Relaxed structures: Co3GeTe4

In Co3GeTe4, the spins of the Co atoms were started parallel, alternating in sign from one plane of Co to the next, or absent. Indices refer to the conventional cell of the ordered crystal (I-42m). The atoms, the lattice and the sizes of the moments relaxed in each state.

Co3GeTe4 (I-42m), spins ferromagnetic, relaxed in r2SCAN:
{"group": "I-42m", "cell": {"a": 5.996, "c": 11.942}, "sites": [["Co", "2a", 0, 0, 0], ["Co", "4d", 0, 0.5, 0.25], ["Ge", "2b", 0, 0, 0.5], ["Te", "8i", 0.2415, 0.2415, 0.8705]]}

Co3GeTe4 (I-42m), spins ferromagnetic, relaxed in PBEsol:
{"group": "I-42m", "cell": {"a": 5.746, "c": 11.435}, "sites": [["Co", "2a", 0, 0, 0], ["Co", "4d", 0, 0.5, 0.25], ["Ge", "2b", 0, 0, 0.5], ["Te", "8i", 0.2293, 0.2293, 0.8635]]}

Co3GeTe4 (I-42m), no spin, relaxed in r2SCAN:
{"group": "I-42m", "cell": {"a": 5.77, "c": 11.517}, "sites": [["Co", "2a", 0, 0, 0], ["Co", "4d", 0, 0.5, 0.25], ["Ge", "2b", 0, 0, 0.5], ["Te", "8i", 0.2294, 0.2294, 0.865]]}

Co3GeTe4 (I-42m), no spin, relaxed in PBEsol:
{"group": "I-42m", "cell": {"a": 5.733, "c": 11.414}, "sites": [["Co", "2a", 0, 0, 0], ["Co", "4d", 0, 0.5, 0.25], ["Ge", "2b", 0, 0, 0.5], ["Te", "8i", 0.2278, 0.2278, 0.8641]]}

Co3GeTe4 (I-42m), no spin, relaxed in HSE06 (doubtful: it relaxed to a cell whose proportions differ from the given one's by over 8%):
{"group": "I-42m", "cell": {"a": 5.545, "c": 12.155}, "sites": [["Co", "2a", 0, 0, 0], ["Co", "4d", 0, 0.5, 0.25], ["Ge", "2b", 0, 0, 0.5], ["Te", "8i", 0.2288, 0.2288, 0.8653]]}
